Relaxed structures: P-1 HfZrO4(001) [baddeleyite (001)] on P21/m HfS3(001)

2 cells of HfZrO4(001) on 3 of HfS3(001), with [100] along [100]; the film is strained by +3.7% and −0.4% in the plane and −1.7% along its normal. The learned potential PET-MAD placed the film on the substrate, for up to three pairs of terminations. DFT then relaxed up to 6 Å on each side of the interface, with the rest of the substrate held and the rest of the film rigid, and the same atoms of each slab alone.

The interface (34 Hf, 64 O, 54 S and 16 Zr atoms), relaxed in r2SCAN+rVV10:
168
Lattice="0 5.0957 0 -10.7726 0 0 0 0 60.48" pbc="T T F"
S -9.88 1.917 7.173
S -6.289 1.917 7.173
S -2.698 1.917 7.173
S -9.873 4.937 7.163
S -6.282 4.937 7.163
S -2.692 4.937 7.163
Hf -8.081 0.877 8.722
Hf -4.49 0.877 8.722
Hf -0.899 0.877 8.722
S -8.081 3.425 9.623
S -4.49 3.425 9.623
S -0.899 3.425 9.623
S -9.876 0.874 10.57
S -6.285 0.874 10.57
S -2.694 0.874 10.57
Hf -9.875 3.424 11.468
Hf -6.284 3.424 11.468
Hf -2.693 3.424 11.468
S -8.079 2.38 13.013
S -4.489 2.38 13.013
S -0.898 2.38 13.013
S -8.079 4.452 13.028
S -4.489 4.452 13.028
S -0.898 4.452 13.028
S -9.875 1.025 16.071
S -6.284 1.025 16.071
S -2.693 1.025 16.071
S -9.875 3.098 16.086
S -6.284 3.098 16.086
S -2.693 3.098 16.086
Hf -8.079 2.054 17.631
Hf -4.489 2.054 17.631
Hf -0.898 2.054 17.631
S -8.079 4.603 18.533
S -4.489 4.603 18.533
S -0.898 4.603 18.533
S -9.875 2.053 19.485
S -6.284 2.053 19.485
S -2.693 2.053 19.485
Hf -9.875 4.602 20.386
Hf -6.284 4.602 20.386
Hf -2.693 4.602 20.386
S -8.079 0.535 21.947
S -4.489 0.535 21.947
S -0.898 0.535 21.947
S -8.079 3.558 21.932
S -4.489 3.558 21.932
S -0.898 3.558 21.932
S -9.875 2.203 24.989
S -6.284 2.203 24.989
S -2.693 2.203 24.989
S -9.875 4.276 25.005
S -6.284 4.276 25.005
S -2.693 4.276 25.005
Hf -8.079 3.232 26.55
Hf -4.489 3.232 26.55
Hf -0.898 3.232 26.55
S -8.091 0.698 27.43
S -4.467 0.676 27.449
S -0.908 0.678 27.46
S -9.876 3.231 28.402
S -6.285 3.246 28.387
S -2.69 3.236 28.416
Hf -9.867 0.682 29.304
Hf -6.294 0.706 29.271
Hf -2.692 0.679 29.33
S -4.527 1.846 30.704
S -0.92 1.764 30.794
S -8.03 4.689 30.754
S -8.085 1.667 30.891
S -0.83 4.789 30.971
S -4.53 4.887 31.011
O -9.051 3.296 33.239
O -3.549 3.27 33.245
O -6.226 1.099 33.647
O -0.818 1.126 33.751
Zr -10.351 4.525 34.123
Zr -4.924 4.522 34.064
Hf -7.725 2.196 34.383
Hf -2.336 2.203 34.453
O -8.92 0.629 34.774
O -3.549 0.628 34.787
O -6.581 3.782 35.218
O -1.217 3.798 35.302
O -4.025 3.411 35.746
O -9.412 3.418 35.757
O -7.132 1.542 36.372
O -1.766 1.543 36.439
Hf -8.225 4.896 36.655
Hf -2.84 4.885 36.673
Zr -5.531 2.661 37.013
Zr -0.144 2.667 37.037
O -9.803 0.949 37.299
O -4.428 0.946 37.302
O -6.674 4.235 37.963
O -1.286 4.241 37.989
O -9.229 3.778 38.268
O -3.842 3.775 38.266
O -6.101 1.98 39.008
O -0.715 1.98 39.008
Zr -10.409 0.233 39.223
Zr -5.022 0.233 39.223
Hf -7.727 3.121 39.632
Hf -2.341 3.121 39.632
O -8.775 1.368 39.846
O -3.389 1.368 39.846
O -6.567 4.669 40.607
O -1.181 4.669 40.607
O -9.342 4.197 40.808
O -3.955 4.197 40.808
O -7.131 2.398 41.564
O -1.745 2.398 41.564
Hf -8.183 0.647 41.783
Hf -2.797 0.647 41.783
Zr -5.501 3.539 42.193
Zr -0.114 3.539 42.193
O -9.808 1.79 42.405
O -4.422 1.79 42.405
O -6.668 0 43.172
O -1.282 0 43.172
O -9.235 4.63 43.378
O -3.848 4.63 43.378
O -6.089 2.838 44.143
O -0.703 2.838 44.143
Zr -10.397 1.091 44.358
Zr -5.011 1.091 44.358
Hf -7.715 3.98 44.767
Hf -2.329 3.98 44.767
O -8.763 2.226 44.981
O -3.377 2.226 44.981
O -6.556 0.432 45.742
O -1.17 0.432 45.742
O -9.33 5.055 45.943
O -3.944 5.055 45.943
O -7.12 3.257 46.699
O -1.733 3.257 46.699
Hf -8.171 1.506 46.918
Hf -2.785 1.506 46.918
Zr -5.489 4.397 47.328
Zr -0.103 4.397 47.328
O -9.797 2.648 47.54
O -4.41 2.648 47.54
O -6.675 0.845 48.278
O -1.289 0.845 48.278
O -9.229 0.397 48.581
O -3.843 0.397 48.581
O -6.109 3.671 49.233
O -0.723 3.671 49.233
Zr -10.36 1.971 49.534
Zr -4.974 1.971 49.534
Hf -7.671 4.836 49.895
Hf -2.285 4.836 49.895
O -8.791 3.109 50.195
O -3.405 3.109 50.195
O -6.473 1.204 50.801
O -1.087 1.204 50.801
O -9.281 0.846 51.312
O -3.895 0.846 51.312
O -6.933 3.964 51.75
O -1.547 3.964 51.75
Hf -8.154 2.425 52.185
Hf -2.768 2.425 52.185
Zr -5.542 0.08 52.445
Zr -0.156 0.08 52.445
O -9.623 3.556 52.937
O -4.237 3.556 52.937
O -6.854 1.302 53.34
O -1.468 1.302 53.34

The strained slab of P-1 HfZrO4(001) [baddeleyite (001)] alone (16 Hf, 64 O and 16 Zr atoms), relaxed in r2SCAN+rVV10:
96
Lattice="0 5.0957 0 -10.7726 0 0 0 0 33.6" pbc="T T F"
O -9.029 3.328 6.74
O -3.642 3.328 6.74
O -6.262 1.094 7.173
O -0.876 1.094 7.173
Zr -10.343 4.542 7.63
Zr -4.956 4.542 7.63
Hf -7.741 2.211 7.907
Hf -2.355 2.211 7.907
O -8.957 0.665 8.32
O -3.571 0.665 8.32
O -6.611 3.789 8.777
O -1.225 3.789 8.777
O -9.423 3.433 9.275
O -4.037 3.433 9.275
O -7.129 1.538 9.902
O -1.743 1.538 9.902
Hf -8.23 4.902 10.186
Hf -2.844 4.902 10.186
Zr -5.54 2.669 10.546
Zr -0.154 2.669 10.546
O -9.805 0.963 10.835
O -4.418 0.963 10.835
O -6.676 4.245 11.498
O -1.289 4.245 11.498
O -9.23 3.787 11.793
O -3.844 3.787 11.793
O -6.107 1.988 12.533
O -0.721 1.988 12.533
Zr -10.414 0.241 12.748
Zr -5.028 0.241 12.748
Hf -7.733 3.129 13.157
Hf -2.346 3.129 13.157
O -8.781 1.376 13.371
O -3.394 1.376 13.371
O -6.573 4.677 14.132
O -1.187 4.677 14.132
O -9.347 4.205 14.334
O -3.961 4.205 14.334
O -7.137 2.407 15.09
O -1.751 2.407 15.09
Hf -8.189 0.656 15.309
Hf -2.803 0.656 15.309
Zr -5.506 3.547 15.718
Zr -0.12 3.547 15.718
O -9.814 1.798 15.93
O -4.428 1.798 15.93
O -6.674 0.008 16.697
O -1.287 0.008 16.697
O -9.24 4.638 16.903
O -3.854 4.638 16.903
O -6.095 2.847 17.668
O -0.709 2.847 17.668
Zr -10.403 1.099 17.883
Zr -5.016 1.099 17.883
Hf -7.721 3.988 18.292
Hf -2.335 3.988 18.292
O -8.769 2.235 18.506
O -3.383 2.235 18.506
O -6.562 0.44 19.267
O -1.175 0.44 19.267
O -9.336 5.064 19.468
O -3.95 5.064 19.468
O -7.126 3.265 20.225
O -1.739 3.265 20.225
Hf -8.177 1.514 20.444
Hf -2.791 1.514 20.444
Zr -5.495 4.405 20.853
Zr -0.108 4.405 20.853
O -9.802 2.657 21.065
O -4.416 2.657 21.065
O -6.681 0.853 21.804
O -1.295 0.853 21.804
O -9.235 0.405 22.107
O -3.848 0.405 22.107
O -6.115 3.679 22.758
O -0.728 3.679 22.758
Zr -10.366 1.979 23.059
Zr -4.979 1.979 23.059
Hf -7.677 4.844 23.42
Hf -2.291 4.844 23.42
O -8.797 3.118 23.72
O -3.411 3.118 23.72
O -6.479 1.212 24.326
O -1.093 1.212 24.326
O -9.287 0.855 24.837
O -3.901 0.855 24.837
O -6.939 3.972 25.275
O -1.553 3.972 25.275
Hf -8.16 2.433 25.71
Hf -2.774 2.433 25.71
Zr -5.548 0.088 25.97
Zr -0.162 0.088 25.97
O -9.629 3.565 26.462
O -4.243 3.565 26.462
O -6.86 1.311 26.866
O -1.474 1.311 26.866

The interface (34 Hf, 64 O, 54 S and 16 Zr atoms), relaxed in r2SCAN+rVV10:
168
Lattice="0 5.0957 0 -10.7726 0 0 0 0 60.48" pbc="T T F"
S -9.88 1.917 7.169
S -6.289 1.917 7.169
S -2.698 1.917 7.169
S -9.873 4.937 7.159
S -6.282 4.937 7.159
S -2.692 4.937 7.159
Hf -8.081 0.877 8.718
Hf -4.49 0.877 8.718
Hf -0.899 0.877 8.718
S -8.081 3.425 9.619
S -4.49 3.425 9.619
S -0.899 3.425 9.619
S -9.876 0.874 10.566
S -6.285 0.874 10.566
S -2.694 0.874 10.566
Hf -9.875 3.424 11.464
Hf -6.284 3.424 11.464
Hf -2.693 3.424 11.464
S -8.079 2.38 13.009
S -4.489 2.38 13.009
S -0.898 2.38 13.009
S -8.079 4.452 13.025
S -4.489 4.452 13.025
S -0.898 4.452 13.025
S -9.875 1.025 16.067
S -6.284 1.025 16.067
S -2.693 1.025 16.067
S -9.875 3.098 16.082
S -6.284 3.098 16.082
S -2.693 3.098 16.082
Hf -8.079 2.054 17.628
Hf -4.489 2.054 17.628
Hf -0.898 2.054 17.628
S -8.079 4.603 18.529
S -4.489 4.603 18.529
S -0.898 4.603 18.529
S -9.875 2.053 19.481
S -6.284 2.053 19.481
S -2.693 2.053 19.481
Hf -9.875 4.602 20.382
Hf -6.284 4.602 20.382
Hf -2.693 4.602 20.382
S -8.079 0.535 21.943
S -4.489 0.535 21.943
S -0.898 0.535 21.943
S -8.079 3.558 21.928
S -4.489 3.558 21.928
S -0.898 3.558 21.928
S -9.875 2.203 24.985
S -6.284 2.203 24.985
S -2.693 2.203 24.985
S -9.875 4.276 25.001
S -6.284 4.276 25.001
S -2.693 4.276 25.001
Hf -8.079 3.232 26.546
Hf -4.489 3.232 26.546
Hf -0.898 3.232 26.546
S -8.098 0.674 27.443
S -4.476 0.697 27.428
S -0.888 0.678 27.454
S -9.876 3.234 28.411
S -6.283 3.242 28.384
S -2.691 3.229 28.398
Hf -9.874 0.677 29.323
Hf -6.275 0.701 29.268
Hf -2.698 0.68 29.299
S -8.041 1.842 30.699
S -4.534 4.678 30.741
S -0.873 1.756 30.795
S -4.485 1.654 30.9
S -0.955 4.779 30.947
S -8.037 4.884 31.008
O -9.008 3.264 33.235
O -3.495 3.295 33.226
O -6.364 1.044 33.635
O -0.997 1.064 33.737
Hf -7.66 4.506 34.086
Hf -2.236 4.51 34.157
Zr -4.865 2.185 34.332
Zr -10.258 2.189 34.407
O -9.019 0.628 34.782
O -3.652 0.631 34.772
O -6.022 3.764 35.202
O -0.615 3.778 35.296
O -8.527 3.416 35.744
O -3.145 3.425 35.762
O -0.052 1.549 36.434
O -5.458 1.551 36.367
Zr -9.727 4.902 36.677
Zr -4.346 4.917 36.662
Hf -7.043 2.663 37.016
Hf -1.657 2.669 37.042
O -8.129 0.955 37.308
O -2.753 0.958 37.305
O -5.923 4.23 37.96
O -0.535 4.235 37.988
O -8.697 3.772 38.265
O -3.311 3.775 38.27
O -6.466 1.959 38.996
O -1.08 1.959 38.996
Hf -7.518 0.208 39.215
Hf -2.132 0.208 39.215
Zr -10.222 3.099 39.625
Zr -4.835 3.099 39.625
O -9.143 1.35 39.836
O -3.757 1.35 39.836
O -6.003 4.657 40.604
O -0.616 4.657 40.604
O -8.569 4.19 40.809
O -3.183 4.19 40.809
O -5.424 2.399 41.575
O -0.038 2.399 41.575
Zr -9.732 0.652 41.79
Zr -4.345 0.652 41.79
Hf -7.05 3.541 42.198
Hf -1.664 3.541 42.198
O -8.098 1.787 42.413
O -2.712 1.787 42.413
O -5.891 5.088 43.173
O -0.504 5.088 43.173
O -8.665 4.616 43.375
O -3.279 4.616 43.375
O -6.455 2.818 44.131
O -1.068 2.818 44.131
Hf -7.506 1.067 44.35
Hf -2.12 1.067 44.35
Zr -10.21 3.958 44.76
Zr -4.824 3.958 44.76
O -9.131 2.209 44.971
O -3.745 2.209 44.971
O -5.991 0.419 45.739
O -0.605 0.419 45.739
O -8.558 5.049 45.944
O -3.171 5.049 45.944
O -5.413 3.258 46.71
O -0.026 3.258 46.71
Zr -9.72 1.511 46.925
Zr -4.334 1.511 46.925
Hf -7.039 4.399 47.333
Hf -1.652 4.399 47.333
O -8.086 2.646 47.547
O -2.7 2.646 47.547
O -5.849 0.826 48.273
O -0.462 0.826 48.273
O -8.626 0.379 48.583
O -3.24 0.379 48.583
O -6.397 3.637 49.221
O -1.011 3.637 49.221
Hf -7.511 1.939 49.528
Hf -2.125 1.939 49.528
Zr -10.214 4.784 49.884
Zr -4.827 4.784 49.884
O -9.059 3.084 50.202
O -3.673 3.084 50.202
O -6.028 1.164 50.788
O -0.641 1.164 50.788
O -8.549 0.854 51.329
O -3.163 0.854 51.329
O -5.566 3.93 51.749
O -0.179 3.93 51.749
Zr -9.693 2.423 52.236
Zr -4.306 2.423 52.236
Hf -6.933 0.073 52.424
Hf -1.547 0.073 52.424
O -8.238 3.601 52.966
O -2.851 3.601 52.966
O -5.647 1.29 53.347
O -0.261 1.29 53.347

The strained slab of P-1 HfZrO4(001) [baddeleyite (001)] alone (16 Hf, 64 O and 16 Zr atoms), relaxed in r2SCAN+rVV10:
96
Lattice="0 5.0957 0 -10.7726 0 0 0 0 33.6" pbc="T T F"
O -8.91 3.319 6.729
O -3.524 3.32 6.729
O -6.324 1.03 7.155
O -0.938 1.03 7.155
Hf -7.628 4.521 7.658
Hf -2.242 4.521 7.658
Zr -10.238 2.192 7.858
Zr -4.852 2.191 7.857
O -8.997 0.663 8.317
O -3.61 0.663 8.317
O -5.994 3.764 8.765
O -0.607 3.764 8.766
O -8.517 3.435 9.279
O -3.131 3.436 9.279
O -5.463 1.539 9.897
O -0.076 1.539 9.897
Zr -9.723 4.918 10.192
Zr -4.337 4.918 10.192
Hf -7.033 2.668 10.551
Hf -1.647 2.668 10.551
O -8.139 0.97 10.843
O -2.752 0.97 10.843
O -5.919 4.236 11.496
O -0.532 4.236 11.496
O -8.694 3.781 11.795
O -3.308 3.781 11.795
O -6.459 1.964 12.523
O -1.073 1.964 12.523
Hf -7.511 0.213 12.742
Hf -2.125 0.213 12.742
Zr -10.215 3.104 13.152
Zr -4.828 3.104 13.152
O -9.136 1.355 13.363
O -3.75 1.355 13.363
O -5.996 4.662 14.13
O -0.609 4.662 14.13
O -8.562 4.195 14.336
O -3.176 4.195 14.336
O -5.417 2.404 15.102
O -0.031 2.404 15.102
Zr -9.725 0.657 15.316
Zr -4.338 0.657 15.316
Hf -7.043 3.546 15.725
Hf -1.657 3.546 15.725
O -8.091 1.792 15.939
O -2.705 1.792 15.939
O -5.884 5.093 16.7
O -0.497 5.093 16.7
O -8.658 4.621 16.902
O -3.272 4.621 16.902
O -6.448 2.823 17.658
O -1.061 2.823 17.658
Hf -7.499 1.072 17.877
Hf -2.113 1.072 17.877
Zr -10.203 3.963 18.286
Zr -4.817 3.963 18.286
O -9.124 2.214 18.498
O -3.738 2.214 18.498
O -5.984 0.424 19.265
O -0.598 0.424 19.265
O -8.551 5.054 19.471
O -3.164 5.054 19.471
O -5.406 3.263 20.236
O -0.019 3.263 20.236
Zr -9.713 1.516 20.451
Zr -4.327 1.516 20.451
Hf -7.032 4.404 20.86
Hf -1.645 4.404 20.86
O -8.079 2.651 21.074
O -2.693 2.651 21.074
O -5.842 0.831 21.799
O -0.455 0.831 21.799
O -8.619 0.384 22.11
O -3.233 0.384 22.11
O -6.39 3.642 22.748
O -1.004 3.642 22.748
Hf -7.505 1.944 23.055
Hf -2.118 1.944 23.055
Zr -10.207 4.789 23.411
Zr -4.82 4.789 23.411
O -9.052 3.089 23.729
O -3.666 3.089 23.729
O -6.021 1.169 24.315
O -0.634 1.169 24.315
O -8.542 0.859 24.856
O -3.156 0.859 24.856
O -5.559 3.935 25.276
O -0.172 3.935 25.276
Zr -9.686 2.428 25.762
Zr -4.3 2.428 25.762
Hf -6.926 0.078 25.951
Hf -1.54 0.078 25.951
O -8.231 3.606 26.493
O -2.844 3.606 26.493
O -5.64 1.295 26.874
O -0.254 1.295 26.874
